Relaxed structures from a DFT study of the reaction O-H* + Ta(NtBu)(NEt2)3 → O-Ta(NtBu)(NEt2)2* + HNEt2 (first ligand exchange) on amorphous InGaZnO4 with 6.9 OH per nm²

They can include metastable forms and reference structures, such as a clean host or a free molecule. Learned potentials proposed many of the starting structures, and made any amorphous part.

A slab (C12Ga12H42In12N3O55TaZn12), relaxed in r2SCAN+rVV10 with the first 49 atoms held:
149
Lattice="10.829 0 0 0.3179 10.7511 0 0 0 32.5" pbc="T T F"
H 6.159 1.301 6.038
H 9.985 6.903 6
O 6.706 1.677 6.732
H 1.832 8.44 6.737
O 10.09 6.826 6.95
O 8.868 9.608 7.05
H 6.772 5.285 7.134
O 2.513 8.651 7.381
H 3.297 10.146 7.561
Zn 3.717 7.121 7.902
Zn 6.086 3.032 8.03
O 6.423 4.947 7.963
O 2.601 5.678 8.016
In 7.698 0.346 8.124
Zn 0.766 6.134 8.088
Ga 9.493 8.29 8.071
O 3.888 10.652 8.162
O 5.386 7.717 8.442
O 4.489 2.702 9.114
O 0.259 7.92 9.051
O 1.716 3.176 9.243
Zn 1.709 9.127 9.236
Ga 4.83 9.322 9.173
O 7.258 2.042 9.269
In 2.622 1.39 9.402
H 9.552 5.044 9.396
O 10.501 5.272 9.447
O 6.345 10.305 9.376
O 8.415 7.617 9.45
In 3.377 4.463 9.578
In 6.727 6.307 9.645
O 9.246 10.39 9.787
O 0.994 0.127 9.881
O 3.435 8.628 10.243
In 5.629 1.426 10.6
O 8.09 4.944 10.619
O 4.987 5.459 10.582
Ga 10.218 0.599 10.681
O 9.913 2.411 10.734
Zn 8.079 2.971 10.749
In 10.23 7.105 10.838
In 7.68 9.351 10.783
In 0.573 3.853 10.89
O 3.678 0.929 11.12
O 2.184 5.177 11.183
Zn 4.381 7.154 11.381
O 6.286 7.765 11.385
O 6.467 2.804 11.964
Zn 2.419 8.978 11.968
O 0.554 8.519 11.876
O 6.568 0.065 11.974
O 1.537 2.343 12.11
O 10.391 5.539 12.202
Zn 5.665 4.559 12.29
Ga 8.675 4.976 12.429
O 9.968 0.339 12.53
O 8.755 8.311 12.482
Ga 2.891 1.2 12.881
O 3.322 7.332 12.907
Ga 7.094 7.535 13.049
Ga 10.281 9.334 13.106
O 8.912 3.316 13.216
O 7.183 5.712 13.22
In 2.332 5.435 13.262
O 3.037 10.121 13.325
In 10.756 2.181 13.448
In 6.53 1.24 13.608
O 4.292 4.63 13.69
O 4.445 1.677 13.892
O 6.01 8.371 14.24
Zn 4.093 8.639 14.177
O 1.617 1.359 14.491
O 0.949 4.074 14.451
O 1.221 6.646 14.654
Ga 4.749 3.258 14.808
O 10.738 9.553 14.876
O 6.615 2.878 15.024
Ga 8.398 3.38 15.015
O 7.781 10.701 15.002
H 1.732 7.316 15.156
Zn 1.841 10.31 15.219
H 5.988 5.908 15.392
O 9.723 2.12 15.455
O 9.074 4.992 15.596
Ga 0.177 5.385 15.612
Ga 6.917 9.203 15.63
Zn 9.229 0.299 15.726
O 2.846 8.685 15.705
O 8.197 7.927 16.026
In 1.42 2.618 16.131
O 3.581 3.22 16.283
O 6.244 5.64 16.284
Zn 10.125 8.377 16.354
H 3.363 8.787 16.515
Ga 7.975 6.176 16.574
O 5.571 9.571 16.799
H 3.703 3.987 16.856
O 1.372 0.696 17.017
O 10.571 6.663 16.988
H 5.484 10.517 16.952
O 0.74 4.313 17.149
O 9.959 10.073 17.387
H 0.608 0.434 17.55
H 2.868 6.894 17.939
H 9.313 10.103 18.097
H 6.44 7.834 18.221
H 7.684 3.845 18.466
N 8.377 5.817 18.495
H 0.823 8.13 18.516
H 6.403 5.039 18.562
Ta 10.544 5.245 18.586
H 9.658 1.536 18.736
H 3.331 8.451 18.659
H 8.928 7.807 18.828
C 2.846 7.49 18.855
C 7.393 4.782 18.95
H 1.342 1.898 19.18
C 6.815 7.681 19.233
C 8.218 7.093 19.258
C 1.408 7.685 19.321
H 3.439 6.971 19.612
N 10.431 3.849 19.715
H 6.82 8.657 19.723
C 9.499 1.617 19.814
N 0.783 6.428 19.759
H 6.099 7.051 19.761
H 8.48 1.971 19.986
C 1.107 2.039 20.236
H 1.379 8.394 20.159
H 9.603 0.624 20.261
H 8.534 6.929 20.292
C 10.516 2.597 20.413
C 7.326 4.584 20.452
H 1.213 1.073 20.738
H 1.837 2.731 20.66
H 6.735 3.693 20.674
H 8.325 4.444 20.86
H 6.852 5.424 20.96
C 1.167 6.109 21.14
H 1.305 5.032 21.231
H 2.132 6.579 21.363
C 10.245 2.765 21.916
H 10.021 6.037 21.998
H 10.757 7.648 22.034
H 9.23 3.115 22.103
C 10.957 6.58 22.147
H 10.372 1.809 22.429
H 0.113 3.482 22.353
H 0.465 6.403 23.172

A slab (C12Ga12H42In12N3O55TaZn12), relaxed in r2SCAN+rVV10 with the first 49 atoms held:
149
Lattice="10.829 0 0 0.3179 10.7511 0 0 0 32.5" pbc="T T F"
H 6.159 1.301 6.038
H 9.985 6.903 6
O 6.706 1.677 6.732
H 1.831 8.44 6.737
O 10.09 6.826 6.95
O 8.868 9.608 7.05
H 6.772 5.285 7.134
O 2.513 8.651 7.381
H 3.297 10.146 7.561
Zn 3.717 7.121 7.902
Zn 6.086 3.032 8.03
O 6.423 4.947 7.963
O 2.601 5.678 8.016
In 7.698 0.346 8.124
Zn 0.766 6.134 8.088
Ga 9.493 8.29 8.071
O 3.888 10.652 8.162
O 5.386 7.717 8.442
O 4.489 2.702 9.114
O 0.259 7.92 9.051
O 1.716 3.176 9.243
Zn 1.709 9.127 9.236
Ga 4.83 9.322 9.173
O 7.258 2.042 9.269
In 2.622 1.39 9.402
H 9.552 5.044 9.396
O 10.501 5.272 9.447
O 6.345 10.305 9.376
O 8.415 7.617 9.45
In 3.377 4.463 9.578
In 6.727 6.307 9.645
O 9.246 10.389 9.787
O 0.994 0.127 9.881
O 3.435 8.629 10.243
In 5.629 1.426 10.6
O 8.09 4.944 10.619
O 4.987 5.459 10.582
Ga 10.218 0.599 10.681
O 9.913 2.411 10.734
Zn 8.079 2.971 10.749
In 10.23 7.105 10.838
In 7.68 9.351 10.783
In 0.573 3.853 10.89
O 3.678 0.929 11.12
O 2.184 5.177 11.183
Zn 4.381 7.154 11.381
O 6.287 7.765 11.385
O 6.467 2.804 11.964
Zn 2.419 8.977 11.968
O 0.561 8.509 11.881
O 6.583 0.077 11.965
O 1.541 2.367 12.125
O 10.401 5.537 12.21
Zn 5.672 4.572 12.293
Ga 8.681 4.976 12.435
O 9.968 0.346 12.524
O 8.765 8.315 12.457
Ga 2.899 1.196 12.864
O 3.302 7.32 12.902
Ga 7.112 7.531 13.07
Ga 10.277 9.34 13.089
O 8.914 3.31 13.216
O 7.184 5.708 13.214
In 2.309 5.428 13.281
O 3.05 10.114 13.315
In 10.755 2.179 13.452
In 6.55 1.257 13.597
O 4.262 4.602 13.665
O 4.457 1.648 13.877
Zn 4.116 8.627 14.132
O 6.016 8.459 14.193
O 1.639 1.338 14.46
O 0.958 4.067 14.541
Ga 4.737 3.234 14.766
O 1.346 6.583 14.836
O 10.811 9.609 14.833
O 6.609 2.935 15.018
Ga 8.41 3.374 15.022
O 7.789 10.738 14.99
Zn 1.888 10.293 15.176
H 1.871 7.284 15.277
O 9.743 2.113 15.448
O 9.115 4.941 15.617
O 8.35 7.906 15.635
Ga 7.02 9.168 15.572
Zn 9.224 0.312 15.736
O 2.935 8.707 15.71
Ga 0.22 5.362 15.769
In 1.494 2.562 16.1
O 3.625 3.161 16.276
Zn 10.264 8.434 16.273
H 3.426 8.801 16.533
Ga 8.521 6.366 16.663
H 3.72 3.896 16.892
O 1.38 0.68 17.028
O 10.367 6.687 16.984
O 5.929 9.384 16.995
O 0.989 4.281 17.204
H 7.023 0.962 17.391
O 9.938 10.068 17.362
H 0.577 0.449 17.518
H 6.176 2.436 17.739
O 7.269 5.967 17.869
H 8.662 2.656 17.997
H 0.513 4.328 18.039
H 9.259 9.923 18.034
C 6.766 1.641 18.216
H 2.811 7.695 18.252
H 1.466 8.853 18.303
H 7.124 6.753 18.424
H 3.495 10.183 18.376
C 8.045 2.236 18.798
C 2.31 8.448 18.865
Ta 6.108 9.689 18.858
N 5.943 0.901 19.173
H 3.745 2.494 19.208
H 8.63 1.468 19.312
H 5.118 3.613 19.321
H 10.057 7.918 19.285
C 3.262 9.571 19.259
H 7.831 3.044 19.5
N 7.478 8.732 19.581
H 1.9 7.942 19.74
C 4.548 2.851 19.857
N 4.518 9.105 19.856
H 10.102 9.572 19.935
H 2.749 10.262 19.942
H 8.383 6.253 20.219
C 9.865 8.531 20.169
C 5.432 1.683 20.29
C 8.413 8.388 20.631
H 4.103 3.329 20.732
H 3.852 7.305 20.721
H 4.852 1.006 20.924
H 6.255 2.061 20.912
C 4.37 8.229 21.01
H 10.545 8.207 20.962
C 8.187 6.928 21.054
H 5.371 7.94 21.325
H 7.155 6.775 21.375
H 8.321 10.355 21.532
C 8.181 9.315 21.834
H 8.848 6.663 21.883
H 2.595 9.11 21.923
C 3.633 8.881 22.174
H 7.161 9.205 22.209
H 4.124 9.81 22.47
H 8.875 9.09 22.649
H 3.623 8.209 23.034
